Relaxed point defects in SnGe2Si (I-42d)

Each is one defect in a periodic cell, named by the atoms that it adds and removes. Nearby atoms may have rearranged, and its site needn't be the most stable one. Unless it was free, the lattice is the bulk crystal's, which may come from another functional.

One interstitial H atom (Ge24HSi12Sn12, charge +1), loosely relaxed in r2SCAN:
49
Lattice="2.9184 -8.7551 -5.7875 2.9184 8.7551 -5.7875 8.7551 -2.9184 5.7875" pbc="T T T"
Sn 5.867 -2.927 -8.672
Si 8.813 -0.02 -8.636
Sn 5.595 3.129 -8.422
Ge 4.414 -4.597 -7.237
Ge 7.326 -1.287 -7.219
Ge 4.359 1.195 -7.183
Si 5.959 -5.839 -5.874
Sn 2.975 -2.939 -5.786
Sn 8.79 -2.931 -5.773
Si 5.884 -0.021 -5.778
Sn 2.931 2.919 -5.752
Ge 4.789 -7.452 -4.516
Ge 7.138 -4.401 -4.328
Ge 12.96 -4.4 -4.32
Ge 4.6 -1.467 -4.332
Ge 10.427 -1.459 -4.327
Ge 7.145 1.451 -4.339
Ge 4.603 4.385 -4.331
H 4.026 -6.252 -3.757
Sn 8.8 -5.854 -2.902
Si 5.863 -2.933 -2.91
Si 11.681 -2.94 -2.906
Sn 2.954 -0.003 -2.9
Sn 8.782 -0.007 -2.883
Si 5.9 2.927 -2.925
Ge 4.473 1.628 -1.497
Ge 10.233 -10.001 -1.445
Ge 7.337 -7.471 -1.435
Ge 10.25 -4.216 -1.439
Ge 4.434 -4.132 -1.371
Ge 7.327 -1.676 -1.448
Ge 1.479 -1.636 -1.443
Ge 10.247 1.647 -1.444
Ge 7.328 4.186 -1.441
Si 8.764 -8.763 0.002
Sn 5.877 -5.844 0.021
Si 2.929 -2.879 0.028
Si 8.788 -2.937 -0.015
Sn 5.889 -0.016 -0.003
Si 8.788 2.912 -0.013
Sn 11.653 5.826 -0.011
Ge 9.982 -7.236 1.423
Ge 7.529 1.455 1.44
Ge 7.496 -4.345 1.457
Ge 10.035 -1.483 1.459
Ge 4.219 -1.444 1.465
Si 8.748 -5.798 2.895
Sn 5.855 -2.905 2.905
Si 8.784 -0.006 2.883

One interstitial H atom (Ge24HSi12Sn12, charge -1), loosely relaxed in r2SCAN:
49
Lattice="2.9184 -8.7551 -5.7875 2.9184 8.7551 -5.7875 8.7551 -2.9184 5.7875" pbc="T T T"
H 7.472 -1.154 -9.858
Si 8.431 -0.298 -8.973
Sn 5.843 -2.895 -8.646
Ge 4.376 -4.555 -7.232
Ge 4.397 1.281 -7.206
Ge 7.273 -1.299 -7.115
Sn 2.924 -8.709 -5.782
Si 5.862 -5.786 -5.793
Sn 2.934 -2.907 -5.763
Sn 2.953 2.946 -5.756
Sn 8.798 -2.901 -5.71
Si 5.843 0.025 -5.736
Ge 4.55 -7.212 -4.38
Ge 7.145 -4.379 -4.296
Ge 12.963 -4.336 -4.313
Ge 4.575 -1.441 -4.304
Ge 10.465 -1.417 -4.315
Ge 7.128 1.499 -4.314
Ge 4.598 4.416 -4.301
Sn 2.925 -5.812 -2.888
Si 5.854 -2.912 -2.883
Si 11.686 -2.905 -2.873
Sn 2.924 0.013 -2.861
Sn 8.788 0.027 -2.885
Si 5.86 2.944 -2.873
Sn 8.719 -5.9 -2.816
Ge 7.155 -7.658 -1.558
Ge 10.213 -9.997 -1.451
Ge 4.402 -4.195 -1.431
Ge 10.213 -4.194 -1.435
Ge 1.468 -1.635 -1.407
Ge 7.326 -1.632 -1.445
Ge 4.4 1.67 -1.425
Ge 10.235 1.677 -1.414
Ge 7.312 4.227 -1.423
Si 8.739 -8.71 -0.043
Sn 5.893 -5.877 -0.042
Si 2.956 -2.921 -0.008
Si 8.773 -2.91 0.005
Sn 5.89 0.028 0.01
Si 8.775 2.963 0.018
Ge 7.503 -4.382 1.449
Ge 4.274 -1.495 1.408
Ge 10.017 -7.288 1.46
Ge 10.04 -1.445 1.463
Ge 7.513 1.504 1.473
Si 8.779 -5.818 2.903
Sn 5.877 -2.911 2.892
Si 8.762 0.012 2.893

One interstitial H atom (Ge24HSi12Sn12, atomic moments summing to 0.4 μB), loosely relaxed in r2SCAN:
49
Lattice="2.9184 -8.7551 -5.7875 2.9184 8.7551 -5.7875 8.7551 -2.9184 5.7875" pbc="T T T"
Sn 5.88 -2.927 -8.674
Sn 5.469 3.218 -8.32
Ge 4.421 -4.595 -7.24
Ge 7.341 -1.273 -7.23
Ge 4.342 1.188 -7.164
Si 5.959 -5.85 -5.877
Sn 2.968 -2.949 -5.789
Sn 8.797 -2.928 -5.78
Si 5.885 -0.024 -5.785
Sn 2.944 2.923 -5.761
Ge 4.804 -7.435 -4.505
Ge 7.164 1.454 -4.358
Ge 7.137 -4.399 -4.341
Ge 12.977 -4.394 -4.332
Ge 4.599 -1.471 -4.336
Ge 10.434 -1.46 -4.323
Ge 4.617 4.386 -4.339
H 3.912 -6.381 -3.69
Si 5.907 -8.771 -2.879
Sn 8.794 -5.852 -2.903
Si 5.864 -2.936 -2.912
Si 11.689 -2.946 -2.906
Sn 2.95 -0.003 -2.905
Sn 8.787 -0.002 -2.883
Si 5.914 2.922 -2.934
Ge 1.486 -1.655 -1.454
Ge 7.327 -1.671 -1.451
Ge 4.474 1.637 -1.508
Ge 10.24 -10.011 -1.423
Ge 7.339 -7.482 -1.439
Ge 10.247 -4.212 -1.439
Ge 4.428 -4.14 -1.386
Ge 10.255 1.654 -1.447
Ge 7.34 4.188 -1.447
Si 8.772 -8.764 0.005
Sn 5.891 -5.831 -0.003
Si 2.944 -2.885 0.015
Si 8.792 -2.924 -0.013
Sn 0.028 -0.013 -0.011
Sn 5.876 -0.016 -0.002
Si 8.792 2.911 -0.014
Ge 9.975 -7.237 1.424
Ge 7.527 1.453 1.442
Ge 7.501 -4.335 1.46
Ge 10.033 -1.46 1.464
Ge 4.216 -1.449 1.47
Si 8.754 -5.799 2.879
Sn 5.869 -2.897 2.895
Si 8.771 -0.008 2.896

One interstitial Al atom (AlGe24Si12Sn12, charge +3), relaxed in r2SCAN:
49
Lattice="2.9184 -8.7551 -5.7875 2.9184 8.7551 -5.7875 8.7551 -2.9184 5.7875" pbc="T T T"
Sn 5.876 -2.885 -8.649
Ge 4.452 1.248 -7.279
Ge 4.414 -4.533 -7.231
Ge 7.36 -1.259 -7.225
Sn 2.956 -8.724 -5.768
Si 5.836 -5.813 -5.794
Sn 2.934 -2.91 -5.792
Sn 8.805 -2.912 -5.792
Si 5.894 0.005 -5.817
Sn 3.087 2.934 -5.797
Ge 7.093 -4.32 -4.376
Ge 10.479 -1.471 -4.367
Ge 4.574 -1.41 -4.389
Ge 7.103 1.508 -4.366
Ge 4.604 -7.274 -4.332
Ge 13.007 -4.368 -4.317
Ge 4.62 4.458 -4.302
Si 5.796 -2.892 -2.959
Sn 8.809 0.033 -3.021
Si 5.856 -8.739 -2.903
Sn 2.964 -5.807 -2.907
Si 11.718 -2.912 -2.915
Sn 2.999 0.015 -2.867
Si 5.892 2.96 -2.905
Sn 8.659 -5.731 -2.827
Ge 10.273 -4.159 -1.458
Ge 7.281 -1.661 -1.471
Ge 4.403 1.733 -1.461
Ge 10.35 1.71 -1.476
Ge 10.235 -10.023 -1.419
Ge 7.314 -7.508 -1.442
Ge 4.416 -4.165 -1.447
Ge 1.47 -1.604 -1.442
Ge 7.342 4.186 -1.439
Al 8.77 0.11 -0.139
Si 8.792 -8.735 -0.013
Sn 5.885 -5.821 -0.024
Si 2.963 -2.889 -0.034
Si 8.768 -2.934 -0.031
Sn 5.77 0.004 0.028
Si 8.82 2.948 0.004
Ge 10.059 -7.296 1.44
Ge 7.49 -4.346 1.437
Ge 4.187 -1.492 1.506
Ge 10.019 -1.432 1.468
Ge 7.456 1.546 1.547
Si 8.847 -5.762 2.809
Sn 5.879 -2.91 2.92
Si 8.753 0.038 2.949

One interstitial Al atom (AlGe24Si12Sn12, charge +1), relaxed in r2SCAN:
49
Lattice="2.9184 -8.7551 -5.7875 2.9184 8.7551 -5.7875 8.7551 -2.9184 5.7875" pbc="T T T"
Sn 5.906 -2.836 -8.555
Ge 4.534 1.124 -7.368
Ge 4.334 -4.583 -7.204
Ge 7.426 -1.229 -7.143
Sn 3.048 2.751 -5.955
Si 5.837 -5.859 -5.817
Si 5.882 -0.031 -5.783
Si 11.636 -0.022 -5.783
Sn 8.743 2.904 -5.798
Si 5.806 5.817 -5.822
Sn 8.798 -2.959 -5.749
Ge 4.579 -7.317 -4.375
Ge 4.558 -1.456 -4.352
Ge 4.528 4.365 -4.365
Ge 7.062 -4.376 -4.35
Ge 12.933 -4.406 -4.34
Ge 10.402 -1.467 -4.298
Ge 7.087 1.472 -4.337
Sn 2.953 -5.836 -2.958
Si 5.851 -8.753 -2.921
Sn 8.698 -5.818 -2.883
Si 11.666 -2.957 -2.909
Si 5.802 -2.924 -2.914
Sn 2.91 0.001 -2.909
Sn 8.717 -0.025 -2.899
Si 5.797 2.92 -2.938
Ge 4.364 -4.205 -1.454
Ge 1.445 -1.665 -1.476
Ge 7.264 -1.675 -1.46
Ge 10.218 1.613 -1.483
Ge 4.373 1.654 -1.474
Ge 7.251 4.197 -1.507
Ge 10.159 -10.074 -1.407
Ge 7.28 -7.507 -1.443
Ge 10.204 -4.201 -1.45
Si 8.709 2.911 -0.062
Sn 11.646 -5.84 0.019
Si 8.727 -2.94 -0.04
Sn 5.786 -0.035 -0.045
Sn 11.676 5.801 -0.012
Ge 9.995 -7.323 1.442
Ge 7.472 -4.386 1.429
Ge 4.153 -1.483 1.428
Ge 10.006 -1.48 1.414
Al 10.21 1.406 1.392
Ge 7.378 1.464 1.431
Si 8.746 -5.846 2.857
Sn 5.822 -2.922 2.857
Si 8.679 -0.037 2.9

One interstitial Al atom (AlGe48Si24Sn24, charge +2, atomic moments summing to 0.5 μB), relaxed in r2SCAN:
97
Lattice="-8.7551 -8.7551 -5.7875 8.7551 -8.7551 -5.7875 5.8368 -5.8368 11.5749" pbc="T T T"
Ge 1.628 -16.043 -10.151
Sn -0.023 -14.596 -8.698
Ge 1.419 -12.909 -7.271
Ge 1.453 -18.779 -7.225
Ge -4.372 -12.939 -7.245
Sn 2.805 -14.585 -5.781
Si -5.824 -11.667 -5.805
Si -0.024 -11.666 -5.794
Si 5.833 -11.643 -5.787
Ge -4.563 -10.213 -4.361
Ge 1.237 -10.19 -4.374
Ge -1.233 -7.318 -4.384
Ge 4.577 -7.299 -4.353
Ge 4.556 -18.975 -4.336
Ge 1.224 -16.085 -4.309
Ge -1.271 -13.129 -4.349
Ge 4.502 -13.07 -4.265
Ge 7.115 -10.202 -4.336
Sn -2.927 -5.833 -3.023
Sn 2.911 -17.521 -2.889
Si -0.024 -14.587 -2.891
Si 5.827 -14.591 -2.856
Sn -2.926 -11.674 -2.902
Sn 8.751 -11.668 -2.89
Si -5.895 -8.788 -2.948
Si -0.006 -8.75 -2.896
Si 5.833 -8.75 -2.897
Sn 2.933 -5.831 -2.91
Sn 2.813 -11.599 -2.816
Ge 4.366 -21.687 -1.458
Ge -1.469 -15.859 -1.45
Ge -1.458 -10.022 -1.465
Ge -4.426 -7.518 -1.479
Ge 1.491 -7.513 -1.483
Ge -1.407 -4.145 -1.49
Ge 4.357 -15.867 -1.439
Ge 1.426 -13.345 -1.429
Ge 7.301 -13.318 -1.442
Ge 4.393 -10.008 -1.436
Ge 7.289 -7.49 -1.45
Al -2.925 -5.793 -0.104
Sn 0.007 -17.503 -0.014
Sn 5.834 -17.507 0.006
Si -2.917 -14.583 -0.008
Si 2.911 -14.589 0.005
Si 8.754 -14.59 0.002
Sn -0.019 -11.67 0.013
Sn 5.832 -11.679 0.008
Sn 11.667 -11.679 -0.001
Si -2.924 -8.783 -0.004
Si 8.738 -8.761 -0.007
Si 2.928 -8.749 0.006
Sn 0.106 -5.836 0.004
Sn 5.833 -5.834 -0.004
Ge 4.169 -18.965 1.433
Ge 1.647 -16.048 1.441
Ge 7.482 -16.041 1.437
Ge -1.667 -13.135 1.449
Ge 4.182 -13.142 1.442
Ge 10.009 -13.129 1.442
Ge 1.678 -10.234 1.425
Ge 7.487 -10.218 1.442
Ge 4.185 -7.288 1.446
Ge -1.61 -7.339 1.498
Ge 1.69 -4.334 1.474
Si 2.913 -17.507 2.884
Si 8.742 -17.494 2.888
Sn 0 -14.583 2.883
Sn 5.834 -14.592 2.888
Sn 11.673 -14.587 2.882
Si -2.924 -11.676 2.89
Si 2.928 -11.683 2.888
Si 8.753 -11.672 2.89
Sn 5.836 -8.754 2.886
Si 2.935 -5.83 2.897
Sn 0.092 -8.816 2.96
Ge 4.369 -16.242 4.323
Ge 10.205 -16.239 4.321
Ge 1.455 -12.927 4.326
Ge 7.297 -12.941 4.324
Ge -1.482 -10.412 4.341
Ge 4.378 -10.411 4.322
Ge 10.208 -10.417 4.336
Ge 4.379 -4.564 4.341
Ge 1.477 -7.075 4.351
Sn 2.909 -14.587 5.764
Sn 8.757 -14.583 5.78
Si -0.013 -11.678 5.77
Si 5.845 -11.666 5.765
Si 11.669 -11.673 5.78
Sn 2.937 -8.753 5.776
Ge 1.22 -10.172 7.192
Ge 7.12 -10.224 7.207
Ge 4.572 -7.279 7.218
Si 5.901 -8.711 8.62
Ge 7.308 -7.478 10.126
Sn 5.827 -5.835 11.552

One interstitial P atom (Ge24PSi12Sn12, charge -3), loosely relaxed in r2SCAN:
49
Lattice="2.9184 -8.7551 -5.7875 2.9184 8.7551 -5.7875 8.7551 -2.9184 5.7875" pbc="T T T"
Si 8.783 -0.082 -8.693
Sn 5.849 2.844 -8.68
Sn 5.038 -2.251 -8.115
Ge 4.403 -4.651 -7.2
Ge 7.359 -1.356 -7.222
Ge 4.433 1.18 -7.212
Sn 8.828 -3.015 -5.866
Sn 2.98 2.868 -5.888
Si 5.852 -5.926 -5.782
Si 11.678 -0.108 -5.818
Si 5.941 -0.039 -5.799
Sn 8.769 2.861 -5.786
Sn 2.976 8.6 -5.772
Sn 2.886 -3.059 -5.704
Ge 12.144 -3.565 -5.066
P 2.593 5.996 -4.69
Ge 7.149 -4.418 -4.369
Ge 4.617 -1.508 -4.389
Ge 4.458 4.457 -4.384
Ge 4.584 -7.384 -4.325
Ge 10.422 -1.562 -4.303
Ge 7.002 1.521 -4.305
Sn 2.968 -0.027 -2.965
Sn 8.713 0.009 -3.041
Si 5.734 3.004 -2.951
Sn 8.793 -5.865 -2.891
Si 5.884 -2.952 -2.928
Si 11.816 -3.147 -2.765
Sn 8.748 5.774 -2.841
Ge 10.317 -10.059 -1.474
Ge 7.324 -7.555 -1.454
Ge 4.435 -4.234 -1.487
Ge 1.541 -1.693 -1.523
Ge 7.333 -1.646 -1.481
Ge 4.401 1.622 -1.47
Ge 10.216 1.554 -1.549
Ge 7.347 3.971 -1.442
Ge 10.216 -4.254 -1.347
Si 2.975 -2.978 -0.061
Si 8.743 -2.928 -0.008
Sn 5.928 0.03 -0.003
Si 9.108 2.863 0.1
Ge 7.489 -4.392 1.447
Ge 4.252 -1.496 1.417
Ge 10.058 -1.454 1.4
Ge 9.968 -7.408 1.488
Ge 7.619 1.52 1.451
Si 8.77 -5.877 2.868
Si 8.793 -0.01 2.859

One interstitial P atom (Ge24PSi12Sn12, charge -1), loosely relaxed in r2SCAN:
49
Lattice="2.9184 -8.7551 -5.7875 2.9184 8.7551 -5.7875 8.7551 -2.9184 5.7875" pbc="T T T"
Sn 5.938 -2.891 -8.602
Si 8.721 -0.006 -8.646
Ge 4.451 -4.57 -7.223
Ge 4.296 1.419 -7.186
Ge 7.33 -1.245 -7.102
Sn 8.869 -3.159 -6.042
Si 5.739 0.042 -5.853
Sn 2.988 -2.887 -5.843
Si 11.647 -0.02 -5.804
Sn 8.709 2.952 -5.784
Si 5.837 5.787 -5.754
Si 5.849 -5.832 -5.717
Sn 14.541 -2.966 -5.716
Sn 3.05 2.833 -5.373
Ge 10.372 -1.581 -4.476
Ge 7.012 1.438 -4.417
Ge 4.547 -7.31 -4.311
Ge 7.141 -4.309 -4.348
Ge 4.545 -1.404 -4.318
Ge 12.951 -4.258 -4.051
Ge 4.78 4.372 -4.108
Sn 8.7 -0.1 -3.142
Sn 2.915 -5.79 -2.891
Si 5.862 -2.862 -2.913
Sn 8.678 -5.778 -2.801
Si 11.616 -2.762 -2.814
Si 5.988 2.83 -2.77
Sn 2.889 -0.089 -2.727
Ge 9.803 2.076 -2.31
Ge 7.908 3.678 -1.607
Ge 4.39 -4.131 -1.469
Ge 7.303 -1.543 -1.473
Ge 10.203 -10.062 -1.387
Ge 7.247 -7.476 -1.405
Ge 10.228 -4.135 -1.43
Ge 1.319 -1.797 -1.36
Ge 4.392 1.648 -1.361
P 10.798 2.092 -0.24
Si 8.799 -2.782 -0.085
Sn 5.848 0.007 0.091
Si 8.841 2.877 0.485
Ge 10.105 -7.312 1.318
Ge 7.54 -4.242 1.269
Ge 4.166 -1.487 1.508
Ge 9.998 -1.53 1.604
Ge 7.406 1.426 1.68
Si 8.843 -5.748 2.565
Sn 5.897 -2.956 2.887
Si 8.753 -0.033 3.01

One interstitial P atom (Ge24PSi12Sn12, charge -2, atomic moments summing to 0.5 μB), loosely relaxed in r2SCAN:
49
Lattice="2.9184 -8.7551 -5.7875 2.9184 8.7551 -5.7875 8.7551 -2.9184 5.7875" pbc="T T T"
Sn 5.84 -2.97 -8.65
Ge 7.405 -1.329 -7.251
Ge 4.414 -4.721 -7.229
Ge 4.434 1.183 -7.238
Sn 8.891 -3.107 -5.797
Sn 2.985 -2.979 -5.837
Si 5.868 -0.115 -5.793
Si 11.694 -0.075 -5.781
Sn 2.963 2.86 -5.79
Si 6.134 -5.878 -5.719
Sn 8.733 2.8 -5.704
Ge 6.312 -3.546 -5.085
P 8.397 -5.64 -4.722
Ge 13.019 -4.391 -4.381
Ge 4.69 -7.234 -4.323
Ge 4.577 -1.509 -4.263
Ge 10.432 -1.538 -4.317
Ge 7.071 1.362 -4.304
Ge 4.584 4.377 -4.349
Sn 2.846 0.046 -3.023
Si 5.882 -8.763 -2.908
Sn 2.953 -5.857 -2.879
Si 11.714 -2.993 -2.902
Sn 8.771 -0.07 -2.896
Si 5.865 2.894 -2.931
Si 5.94 -3.125 -2.765
Sn 7.939 -5.155 -2.331
Ge 4.374 1.589 -1.561
Ge 7.445 4.138 -1.576
Ge 10.243 -10.026 -1.472
Ge 1.491 -1.633 -1.478
Ge 10.306 1.587 -1.509
Ge 7.328 -7.555 -1.408
Ge 10.266 -4.248 -1.439
Ge 7.34 -1.723 -1.432
Ge 4.371 -4.248 -1.341
Sn 5.882 -0.021 -0.104
Si 8.87 2.877 -0.097
Si 2.911 -2.907 -0.011
Si 8.85 -2.926 -0.012
Sn 0.094 0.05 -0.009
Ge 7.399 1.604 1.342
Ge 10.072 -7.329 1.424
Ge 7.545 -4.41 1.394
Ge 4.222 -1.435 1.4
Ge 9.909 -1.346 1.467
Sn 5.912 -2.907 2.799
Si 8.643 0.139 2.848
Si 8.811 -5.856 2.853

One interstitial O atom (Ge24OSi12Sn12, charge -2), loosely relaxed in r2SCAN:
49
Lattice="2.9184 -8.7551 -5.7875 2.9184 8.7551 -5.7875 8.7551 -2.9184 5.7875" pbc="T T T"
Sn 5.854 -2.885 -8.654
Ge 4.413 -4.546 -7.184
Ge 7.374 -1.302 -7.194
Ge 4.429 1.238 -7.237
Si 5.836 -5.844 -5.773
Sn 8.856 -3.007 -5.83
Sn 2.916 -2.922 -5.777
Si 5.872 -0.037 -5.801
Sn 2.954 2.876 -5.805
Si 5.814 5.812 -5.783
Sn 8.729 2.905 -5.745
Ge 7.083 -4.332 -4.357
Ge 10.412 -1.454 -4.364
Ge 4.564 -7.31 -4.347
Ge 12.971 -4.32 -4.305
Ge 4.54 -1.431 -4.331
Ge 7.045 1.463 -4.313
Ge 4.555 4.37 -4.319
Si 5.834 -8.752 -2.892
Sn 2.921 -5.837 -2.912
Si 5.812 -2.898 -2.913
Si 11.682 -2.888 -2.901
Sn 2.864 0.009 -2.895
Sn 8.749 0.005 -2.933
Si 5.876 2.979 -2.859
Sn 8.646 -5.787 -2.85
Sn 8.754 5.864 -2.79
Ge 10.376 -9.855 -1.618
Ge 10.221 -4.193 -1.463
Ge 7.286 -1.644 -1.465
Ge 10.262 1.597 -1.503
Ge 4.349 1.677 -1.487
Ge 7.272 -7.496 -1.404
Ge 4.378 -4.19 -1.444
Ge 1.429 -1.658 -1.419
Ge 7.487 4.004 -1.321
Si 8.804 -8.803 -0.064
Sn 5.717 -0.052 -0.05
Sn 11.621 -11.616 -0.047
Si 8.728 -2.955 -0.036
Si 9.056 2.536 0.356
Ge 9.999 -7.304 1.431
Ge 10.016 -1.511 1.378
Ge 7.193 1.461 1.434
O 9.955 1.463 1.434
Ge 7.446 -4.345 1.467
Ge 4.157 -1.504 1.476
Si 9.047 0.384 2.497
Si 8.746 -5.828 2.861

One interstitial O atom (Ge24OSi12Sn12), loosely relaxed in r2SCAN:
49
Lattice="2.9184 -8.7551 -5.7875 2.9184 8.7551 -5.7875 8.7551 -2.9184 5.7875" pbc="T T T"
Sn 5.852 -2.898 -8.716
Sn 5.699 3.042 -8.665
Si 8.866 -0.131 -8.439
Ge 4.35 -4.517 -7.316
Ge 4.408 1.221 -7.245
Ge 7.332 -1.404 -7.13
Si 5.829 -5.764 -5.911
Si 5.863 -0.047 -5.792
Sn 8.787 2.849 -5.803
Sn 2.946 2.872 -5.788
Si 5.838 5.796 -5.806
Sn 8.781 -3.029 -5.689
Si 11.778 -0.064 -5.696
Ge 4.227 -6.973 -4.636
Ge 7.073 -4.457 -4.288
Ge 12.923 -4.387 -4.347
Ge 4.557 -1.473 -4.345
Ge 10.422 -1.487 -4.3
Ge 7.108 1.432 -4.34
Ge 4.573 4.359 -4.342
O 5.133 -7.549 -3.142
Sn 8.734 -5.915 -2.856
Si 11.668 -2.952 -2.879
Si 5.82 -2.94 -2.902
Sn 2.898 -0.019 -2.911
Sn 8.755 -0.017 -2.882
Si 5.843 2.898 -2.909
Si 11.589 2.968 -2.898
Sn 8.674 5.87 -2.915
Ge 10.208 -10.049 -1.479
Ge 1.464 -1.699 -1.467
Ge 4.367 1.633 -1.476
Ge 4.401 -4.228 -1.436
Ge 10.191 -4.216 -1.447
Ge 7.273 -1.666 -1.449
Ge 10.228 1.619 -1.431
Ge 7.299 4.156 -1.441
Ge 7.43 -7.6 -1.314
Sn 11.63 5.765 -0.072
Sn 11.658 -5.845 -0.004
Si 8.729 -2.938 -0.016
Sn 5.811 -0.009 -0.005
Si 8.762 2.886 -0.01
Ge 7.417 -4.345 1.45
Ge 10.004 -1.48 1.431
Ge 4.106 -1.43 1.43
Ge 7.467 1.448 1.436
Ge 9.949 -7.207 1.478
Si 8.739 -0.014 2.859

One interstitial Ni atom (Ge24NiSi12Sn12, charge -2), loosely relaxed in r2SCAN:
49
Lattice="2.9184 -8.7551 -5.7875 2.9184 8.7551 -5.7875 8.7551 -2.9184 5.7875" pbc="T T T"
Sn 5.837 -0.034 -11.53
Sn 5.774 -2.924 -8.688
Ge 7.221 -1.212 -7.256
Ge 4.315 1.293 -7.252
Ge 4.38 -4.596 -7.173
Sn 8.66 -2.849 -5.81
Si 5.769 0.041 -5.83
Si 5.846 -5.773 -5.747
Ge 10.352 -1.411 -4.36
Ge 7.054 1.506 -4.401
Ge 4.478 4.411 -4.416
Ge 4.57 -7.265 -4.329
Ge 12.872 -4.401 -4.342
Ge 7.022 -4.277 -4.275
Ge 4.546 -1.409 -4.331
Sn 8.785 -5.818 -3.111
Si 5.778 2.983 -3.017
Si 5.813 -8.721 -2.884
Sn 2.9 -5.816 -2.901
Si 5.754 -2.851 -2.885
Si 11.621 -2.889 -2.937
Sn 8.693 0.044 -2.92
Sn 3.057 0.111 -2.807
Sn 8.696 5.77 -2.821
Ge 7.343 -7.426 -1.519
Ge 10.171 -4.198 -1.508
Ge 1.487 -1.589 -1.481
Ge 10.187 1.701 -1.5
Ge 10.18 -10.085 -1.378
Ge 4.341 -4.151 -1.426
Ge 7.297 -1.664 -1.446
Ge 7.113 4.131 -1.384
Ge 4.565 1.829 -1.273
Sn 11.584 0.018 -0.059
Si 8.734 -8.72 -0.03
Sn 5.856 -5.817 -0.044
Sn 11.669 -5.799 -0.031
Si 2.873 -2.888 -0.013
Si 8.771 -2.927 -0.03
Si 8.731 2.829 0.003
Sn 5.921 -0.112 0.121
Ni 6.465 2.388 0.131
Ge 10.021 -7.267 1.427
Ge 7.485 -4.346 1.447
Ge 4.128 -1.485 1.525
Ge 10.064 -1.523 1.465
Ge 7.735 1.28 1.634
Si 8.775 -5.797 2.859
Si 8.856 -0.19 3.02

One interstitial Ni atom (Ge48NiSi24Sn24), relaxed in r2SCAN:
97
Lattice="-8.7551 -8.7551 -5.7875 8.7551 -8.7551 -5.7875 5.8368 -5.8368 11.5749" pbc="T T T"
Sn 0.001 -17.495 -11.566
Ge 1.658 -16.035 -10.132
Sn -0.013 -14.587 -8.693
Ge 1.44 -12.936 -7.25
Ge 1.45 -18.78 -7.248
Ge -4.377 -12.934 -7.236
Sn -2.917 -14.585 -5.783
Sn 2.863 -14.605 -5.793
Si -5.817 -11.659 -5.78
Si -0.007 -11.671 -5.793
Si 5.83 -11.67 -5.752
Sn 2.927 -8.762 -5.793
Ni 6.523 -13.789 -5.098
Ge 1.253 -10.203 -4.356
Ge 4.563 -18.97 -4.345
Ge 1.233 -16.067 -4.34
Ge -1.266 -13.124 -4.341
Ge 4.426 -13.121 -4.295
Ge -4.563 -10.197 -4.336
Ge 7.093 -10.194 -4.338
Ge -1.273 -7.291 -4.35
Ge 4.573 -7.292 -4.348
Sn 2.913 -17.505 -2.899
Si -0.006 -14.587 -2.893
Si 5.841 -14.557 -2.905
Sn -2.922 -11.673 -2.892
Sn 8.738 -11.681 -2.907
Si -0.019 -8.757 -2.905
Si -5.841 -8.744 -2.891
Si 5.842 -8.733 -2.887
Sn -2.928 -5.838 -2.904
Sn 2.923 -5.83 -2.905
Sn 2.879 -11.609 -2.831
Ge 4.379 -15.844 -1.473
Ge -1.466 -10.021 -1.453
Ge 1.478 -7.52 -1.483
Ge -1.462 -4.181 -1.473
Ge 4.378 -21.688 -1.449
Ge -1.46 -15.847 -1.443
Ge 1.444 -13.326 -1.438
Ge 7.295 -13.328 -1.438
Ge 4.403 -9.995 -1.425
Ge -4.387 -7.479 -1.442
Ge 7.296 -7.48 -1.442
Sn 0.001 -17.504 0.002
Sn 5.832 -17.496 -0.014
Si -2.916 -14.59 0.015
Si 2.919 -14.592 -0.007
Si 8.754 -14.585 0.014
Sn -0.012 -11.666 0.011
Sn 5.839 -11.677 0.012
Sn 11.662 -11.672 0.003
Si -2.931 -8.765 -0.011
Si 8.743 -8.768 -0.005
Si 2.923 -8.749 0.011
Sn 0.104 -5.835 -0.022
Ge 4.179 -18.962 1.429
Ge 1.656 -16.045 1.444
Ge 7.486 -16.049 1.446
Ge 4.175 -13.132 1.443
Ge 1.649 -10.204 1.446
Ge -1.678 -7.31 1.434
Ge -1.656 -13.129 1.457
Ge 10.019 -13.134 1.457
Ge 7.489 -10.217 1.451
Ge 4.181 -7.285 1.453
Ge 1.692 -4.359 1.462
Si 2.918 -17.511 2.889
Si 8.748 -17.515 2.892
Sn 0.003 -14.588 2.896
Sn 5.835 -14.586 2.896
Sn 11.672 -14.6 2.906
Si -2.922 -11.663 2.895
Si 2.918 -11.665 2.893
Si 8.755 -11.672 2.902
Sn 0.014 -8.715 2.889
Sn 5.84 -8.749 2.895
Si 2.937 -5.823 2.914
Ge 10.216 -16.274 4.341
Ge 4.371 -16.244 4.333
Ge 1.457 -12.926 4.335
Ge 7.297 -12.936 4.347
Ge -1.459 -10.387 4.321
Ge 4.378 -10.403 4.336
Ge 10.212 -10.403 4.337
Ge 1.47 -7.081 4.354
Ge 4.386 -4.565 4.358
Sn 2.917 -14.583 5.779
Si -0.005 -11.66 5.777
Si 5.834 -11.667 5.791
Si 11.67 -11.67 5.782
Sn 2.927 -8.749 5.798
Ge 1.257 -10.209 7.224
Ge 7.099 -10.207 7.234
Ge 4.582 -7.296 7.253
Si 5.86 -8.749 8.706
Ge 7.305 -7.478 10.147
